Relaxed point defects in HfTiW2C4 (P-3m1)

Each is one defect in a periodic cell, named by the atoms that it adds and removes. Nearby atoms may have rearranged, and its site needn't be the most stable one. Unless it was free, the lattice is the bulk crystal's, which may come from another functional.

Cu in place of one Hf atom (C48CuHf11Ti12W24), relaxed in r2SCAN:
96
Lattice="0 0 10.4441 9.207 5.3157 0 -9.207 5.3157 0" pbc="T T T"
Cu 0 0 0
Hf -1.495 2.589 0
Hf 1.495 2.589 0
Hf -4.604 2.658 0
Hf 4.604 2.658 0
Hf -6.218 5.316 0
Hf -3.069 5.316 0
Hf 0 5.316 0
Hf 3.069 5.316 0
Hf 6.218 5.316 0
Hf -1.495 8.043 0
Hf 1.495 8.043 0
C 0 1.741 1.416
C -3.057 1.765 1.392
C 3.057 1.765 1.392
C -7.7 4.445 1.416
C -4.61 4.432 1.391
C -1.533 4.423 1.391
C 1.533 4.423 1.391
C 4.61 4.432 1.391
C 7.7 4.445 1.416
C -3.064 7.092 1.391
C 0 7.102 1.392
C 3.064 7.092 1.391
W -1.531 0.884 2.676
W 1.531 0.884 2.676
W -6.126 3.537 2.683
W -3.065 3.544 2.671
W 3.065 3.544 2.671
W 6.126 3.537 2.683
W 0 3.558 2.683
W -4.605 6.198 2.671
W -1.536 6.205 2.671
W 1.536 6.205 2.671
W 4.605 6.198 2.671
W 0 8.864 2.676
C -3.066 1.77 3.965
C 0 1.779 3.969
C 3.066 1.77 3.965
C -7.666 4.426 3.969
C -4.599 4.427 3.965
C -1.534 4.435 3.965
C 1.534 4.435 3.965
C 4.599 4.427 3.965
C 7.666 4.426 3.969
C -3.073 7.085 3.965
C 0 7.091 3.965
C 3.073 7.085 3.965
Ti 0 0 5.222
Ti -4.604 2.658 5.222
Ti -1.533 2.656 5.222
Ti 1.533 2.656 5.222
Ti 4.604 2.658 5.222
Ti -6.14 5.316 5.222
Ti -3.069 5.316 5.222
Ti 0 5.316 5.222
Ti 3.069 5.316 5.222
Ti 6.14 5.316 5.222
Ti -1.533 7.975 5.222
Ti 1.533 7.975 5.222
C -1.541 0.889 6.476
C 1.541 0.889 6.476
C -6.141 3.545 6.479
C -3.073 3.546 6.479
C 0 3.541 6.479
C 3.073 3.546 6.479
C 6.141 3.545 6.479
C -4.599 6.204 6.479
C -1.534 6.197 6.479
C 1.534 6.197 6.479
C 4.599 6.204 6.479
C 0 8.852 6.476
W -3.081 1.779 7.761
W 0 1.767 7.768
W 3.081 1.779 7.761
W -7.676 4.432 7.768
W -4.605 4.433 7.773
W -1.536 4.427 7.773
W 1.536 4.427 7.773
W 4.605 4.433 7.773
W 7.676 4.432 7.768
W -3.065 7.088 7.773
W 0 7.073 7.761
W 3.065 7.088 7.773
C -1.507 0.87 9.028
C 1.507 0.87 9.028
C 0 8.891 9.028
C -3.064 3.539 9.053
C 0 3.53 9.052
C 3.064 3.539 9.053
C -6.15 3.551 9.052
C 6.15 3.551 9.052
C -4.61 6.2 9.053
C -1.533 6.208 9.053
C 1.533 6.208 9.053
C 4.61 6.2 9.053

Cu in place of one Ti atom (C48CuHf12Ti11W24), relaxed in r2SCAN:
96
Lattice="0 0 10.4441 9.207 5.3157 0 -9.207 5.3157 0" pbc="T T T"
Hf 0 0 0
Hf -4.604 2.658 0
Hf -1.534 2.658 0
Hf 1.534 2.658 0
Hf 4.604 2.658 0
Hf -6.138 5.316 0
Hf -3.069 5.316 0
Hf 0 5.316 0
Hf 3.069 5.316 0
Hf 6.138 5.316 0
Hf -1.534 7.974 0
Hf 1.534 7.974 0
C -3.063 1.769 1.393
C 0 1.778 1.391
C 3.063 1.769 1.393
C -7.668 4.427 1.391
C -4.598 4.428 1.389
C -1.535 4.436 1.389
C 1.535 4.436 1.389
C 4.598 4.428 1.389
C 7.668 4.427 1.391
C -3.074 7.084 1.389
C 0 7.094 1.393
C 3.074 7.084 1.389
W -1.533 0.885 2.675
W 1.533 0.885 2.675
W -6.12 3.534 2.66
W -3.064 3.544 2.671
W 3.064 3.544 2.671
W 6.12 3.534 2.66
W 0 3.564 2.66
W -4.606 6.197 2.671
W -1.537 6.206 2.671
W 1.537 6.206 2.671
W 4.606 6.197 2.671
W 0 8.861 2.675
C 0 1.789 3.935
C -7.658 4.421 3.935
C 7.658 4.421 3.935
C -3.057 1.765 3.967
C 3.057 1.765 3.967
C -4.6 4.426 3.959
C -1.533 4.434 3.959
C 1.533 4.434 3.959
C 4.6 4.426 3.959
C -3.074 7.086 3.959
C 0 7.101 3.967
C 3.074 7.086 3.959
Cu 0 0 5.222
Ti -1.503 2.604 5.222
Ti 1.503 2.604 5.222
Ti -4.604 2.658 5.222
Ti 4.604 2.658 5.222
Ti -6.201 5.316 5.222
Ti -3.069 5.316 5.222
Ti 0 5.316 5.222
Ti 3.069 5.316 5.222
Ti 6.201 5.316 5.222
Ti -1.503 8.028 5.222
Ti 1.503 8.028 5.222
C -1.549 0.895 6.509
C 1.549 0.895 6.509
C -3.074 3.545 6.485
C 0 3.53 6.478
C 3.074 3.545 6.485
C -6.15 3.551 6.478
C 6.15 3.551 6.478
C -4.6 6.205 6.485
C -1.533 6.197 6.485
C 1.533 6.197 6.485
C 4.6 6.205 6.485
C 0 8.842 6.509
W -3.087 1.782 7.784
W 0 1.77 7.769
W 3.087 1.782 7.784
W -7.674 4.431 7.769
W -4.606 4.434 7.774
W -1.537 4.425 7.774
W 1.537 4.425 7.774
W 4.606 4.434 7.774
W 7.674 4.431 7.769
W -3.064 7.088 7.774
W 0 7.067 7.784
W 3.064 7.088 7.774
C -1.539 0.889 9.053
C 1.539 0.889 9.053
C -6.144 3.547 9.051
C -3.074 3.548 9.055
C 0 3.537 9.051
C 3.074 3.548 9.055
C 6.144 3.547 9.051
C -4.598 6.204 9.055
C -1.535 6.196 9.055
C 1.535 6.196 9.055
C 4.598 6.204 9.055
C 0 8.854 9.053

Cu in place of one W atom (C48CuHf12Ti12W23), relaxed in r2SCAN:
96
Lattice="0 0 10.4441 9.207 5.3157 0 -9.207 5.3157 0" pbc="T T T"
Hf -4.594 2.652 0.008
Hf -6.119 5.308 0.025
Hf -3.057 5.315 0.009
Hf 0.003 5.336 0.025
Hf 3.062 5.315 0.009
Hf 6.124 5.308 0.025
Hf -4.608 7.968 0.009
Hf -1.534 7.984 0.008
Hf 1.54 7.984 0.009
C -3.058 1.77 1.39
C 0.003 1.773 1.383
C 3.063 1.77 1.391
C -7.671 4.44 1.391
C -4.588 4.424 1.399
C -1.525 4.425 1.391
C 1.53 4.425 1.391
C 4.593 4.424 1.398
C 7.677 4.44 1.391
C -3.066 7.089 1.389
C 0.003 7.104 1.399
C 3.072 7.089 1.389
W -1.529 0.889 2.673
W 1.534 0.889 2.673
W -6.132 3.542 2.67
W -3.05 3.536 2.672
W 0.003 3.541 2.673
W 3.055 3.536 2.672
W -4.596 6.202 2.67
W -1.533 6.208 2.67
W 1.538 6.208 2.67
W 4.601 6.202 2.67
W -3.07 8.857 2.67
W 0.003 8.88 2.672
C -4.576 4.417 3.948
C 4.581 4.417 3.948
C 0.003 7.118 3.948
C -3.063 1.769 3.959
C 0.003 1.773 3.982
C -7.668 4.436 3.96
C -1.527 4.43 3.96
C 1.532 4.43 3.96
C 7.673 4.436 3.96
C -6.139 7.085 3.96
C -3.066 7.089 3.962
C 3.072 7.089 3.962
Ti -4.594 2.656 5.208
Ti 4.599 2.656 5.208
Ti -6.124 5.311 5.184
Ti -3.06 5.313 5.208
Ti 0.003 5.33 5.183
Ti 3.065 5.313 5.208
Ti 6.129 5.311 5.184
Ti -1.531 7.983 5.208
Ti 1.537 7.983 5.208
Ti 0.003 0.031 5.29
Ti -1.506 2.644 5.29
Ti 1.511 2.644 5.291
C 0.003 3.643 6.439
C -7.585 6.154 6.439
C 7.59 6.154 6.438
C -6.121 3.537 6.472
C -3.053 3.538 6.492
C 3.058 3.537 6.492
C 6.125 3.537 6.472
C -4.586 6.194 6.472
C -1.532 6.22 6.472
C 1.537 6.22 6.472
C 4.591 6.194 6.472
C 0.003 8.876 6.492
W -7.644 4.423 7.768
W -4.592 4.426 7.774
W 4.597 4.426 7.774
W 7.649 4.423 7.768
W -1.526 4.458 7.768
W 1.53 4.458 7.769
W -6.115 7.07 7.769
W -3.066 7.089 7.776
W 0.003 7.099 7.774
W 3.072 7.089 7.776
W 6.121 7.07 7.769
Cu 0.003 1.774 8.039
C -3.06 3.541 9.044
C 3.065 3.541 9.044
C 0.003 8.869 9.044
C -6.125 3.541 9.061
C 6.131 3.541 9.061
C 0.003 3.61 9.051
C -7.614 6.171 9.051
C -4.592 6.196 9.061
C -1.53 6.214 9.061
C 1.535 6.214 9.061
C 4.598 6.196 9.061
C 7.62 6.171 9.051
Hf 0.003 0.01 10.407
Hf -1.525 2.655 10.407
Hf 1.53 2.655 10.407

Cu in place of one C atom (C47CuHf12Ti12W24), relaxed in r2SCAN:
96
Lattice="0 0 10.4441 9.207 5.3157 0 -9.207 5.3157 0" pbc="T T T"
Hf 0 0.011 0.041
Hf -1.525 2.652 0.041
Hf 1.525 2.652 0.041
C -4.595 4.425 1.388
C 4.595 4.425 1.388
C -1.556 4.46 1.367
C 1.556 4.46 1.367
C -6.101 7.091 1.367
C -3.069 7.088 1.369
C 0 7.098 1.388
C 3.069 7.088 1.369
C 6.101 7.091 1.367
C -1.55 9.712 1.367
C 1.55 9.712 1.367
C 0 1.772 1.536
W 0 3.718 2.627
W -7.521 6.114 2.627
W 7.521 6.114 2.627
W -3.066 3.542 2.67
W 3.066 3.542 2.67
W -4.579 6.208 2.66
W -1.552 6.219 2.66
W 1.552 6.219 2.66
W 4.579 6.208 2.66
W -3.075 8.835 2.66
W 3.075 8.835 2.66
W 0 8.862 2.67
Cu 0 1.772 3.962
C -4.601 4.428 3.952
C 4.601 4.428 3.952
C -1.542 4.456 3.964
C 1.542 4.456 3.964
C -6.112 7.081 3.964
C -3.069 7.088 3.961
C 0 7.09 3.952
C 3.069 7.088 3.961
C 6.112 7.081 3.964
C -1.553 9.726 3.964
C 1.553 9.726 3.964
Ti -6.158 5.327 5.204
Ti -3.079 5.334 5.213
Ti 0 5.292 5.204
Ti 3.079 5.334 5.213
Ti 6.158 5.327 5.204
Ti -4.583 7.973 5.213
Ti -1.545 7.956 5.213
Ti 1.545 7.956 5.213
Ti 4.583 7.973 5.213
Ti -1.654 2.727 5.336
Ti 1.654 2.727 5.336
Ti 0 10.494 5.336
C -6.137 3.544 6.48
C 6.137 3.544 6.48
C -3.096 3.56 6.497
C 0 3.551 6.486
C 3.096 3.56 6.497
C -7.667 6.198 6.486
C -4.603 6.201 6.48
C -1.534 6.202 6.48
C 1.534 6.202 6.48
C 4.603 6.201 6.48
C 7.667 6.198 6.486
C 0 8.828 6.497
W 0 1.772 7.763
W -7.671 4.429 7.778
W -4.612 4.435 7.767
W -1.534 4.431 7.778
W 1.534 4.431 7.778
W 4.612 4.435 7.767
W 7.671 4.429 7.778
W -6.137 7.087 7.778
W -3.069 7.088 7.768
W 0 7.078 7.767
W 3.069 7.088 7.768
W 6.137 7.087 7.778
C -6.136 3.543 9.044
C 6.136 3.543 9.044
C -4.602 6.2 9.044
C -1.534 6.203 9.044
C 1.534 6.203 9.044
C 4.602 6.2 9.044
C -1.529 0.889 9.062
C 1.529 0.889 9.062
C -3.058 3.537 9.054
C 0 3.538 9.062
C 3.058 3.537 9.054
C 0 8.872 9.054
Hf -4.6 2.657 10.431
Hf 4.6 2.657 10.431
Hf -6.133 5.313 10.439
Hf -3.067 5.313 10.431
Hf 0 5.321 10.439
Hf 3.067 5.313 10.431
Hf 6.133 5.313 10.439
Hf -1.534 7.977 10.431
Hf 1.534 7.977 10.431
